Relaxed structures: Ca(OH)2 on WTeS

In the stack, the two sheets are strained by up to about 3% to share a cell.

The stack (Ca12H24O24S13Te13W13), relaxed in r2SCAN+rVV10:
99
Lattice="12.2447 0 0 -6.1223 10.6042 0 0 0 23.9085" pbc="T T F"
Te 7.064 0.275 7.02
Te 3.769 1.087 7.02
Te 0.472 1.901 7.019
Te 9.418 2.718 7.02
Te 6.123 3.534 7.02
Te 2.83 4.349 7.017
Te -0.472 5.164 7.016
Te 8.474 5.98 7.02
Te 5.181 6.799 7.02
Te 1.884 7.616 7.016
Te -1.415 8.43 7.018
Te -4.71 9.245 7.021
Te 4.239 10.062 7.021
W 8.947 0.814 8.898
W 5.651 1.633 8.9
W 2.357 2.446 8.895
W -0.94 3.258 8.894
W 8.007 4.076 8.898
W 4.714 4.896 8.896
W 1.415 5.711 8.888
W -1.886 6.524 8.891
W 7.065 7.342 8.898
W 3.769 8.161 8.895
W 0.467 8.976 8.893
W -2.829 9.789 8.898
W -6.122 10.603 8.899
S 2.829 4.357 10.348
S -0.466 5.166 10.339
S 1.878 7.617 10.343
S 7.059 0.271 10.36
S 3.765 1.089 10.361
S 0.475 1.902 10.357
S 9.423 2.714 10.358
S 6.125 3.537 10.362
S 8.479 5.978 10.358
S 5.18 6.802 10.358
S -1.418 8.423 10.351
S -4.71 9.245 10.364
S 4.239 10.06 10.362
H 2.353 0.169 12.681
H 8.471 0.172 12.683
H -0.705 1.938 12.686
H 5.413 1.937 12.68
H 2.355 3.709 12.693
H 8.475 3.703 12.682
H -0.708 5.469 12.699
H 5.41 5.475 12.684
H -3.773 7.234 12.685
H 2.346 7.243 12.696
H -0.714 9.003 12.691
H 5.41 9.009 12.681
O 2.349 0.17 13.644
O 8.48 0.169 13.646
O -0.72 1.937 13.648
O 5.412 1.936 13.642
O 8.468 3.711 13.645
O 5.414 5.466 13.646
O -3.771 7.248 13.647
O 5.415 9.004 13.643
O 2.342 3.696 13.655
O -0.714 5.478 13.661
O 2.358 7.233 13.659
O -0.703 9.014 13.653
Ca 0.309 0.17 14.799
Ca 6.435 0.171 14.8
Ca 3.371 1.936 14.8
Ca 9.492 1.939 14.8
Ca 0.307 3.705 14.803
Ca 6.431 3.704 14.799
Ca -2.752 5.474 14.801
Ca 3.372 5.469 14.802
Ca 0.311 7.24 14.804
Ca 6.432 7.239 14.799
Ca -2.75 9.008 14.8
Ca 3.372 9.006 14.801
O 4.392 0.171 15.964
O 10.514 0.169 15.963
O 1.33 1.937 15.963
O 7.453 1.939 15.962
O -1.733 3.704 15.964
O 4.392 3.704 15.964
O 1.331 5.471 15.965
O 7.452 5.472 15.964
O -1.732 7.242 15.964
O 4.393 7.24 15.963
O -4.793 9.007 15.963
O 1.33 9.008 15.965
H 4.392 0.17 16.926
H 10.514 0.17 16.925
H 1.33 1.937 16.925
H 7.453 1.937 16.924
H -1.731 3.704 16.926
H 4.392 3.704 16.926
H 1.331 5.472 16.927
H 7.453 5.472 16.926
H -1.731 7.24 16.926
H 4.392 7.239 16.925
H -4.792 9.007 16.925
H 1.331 9.007 16.926
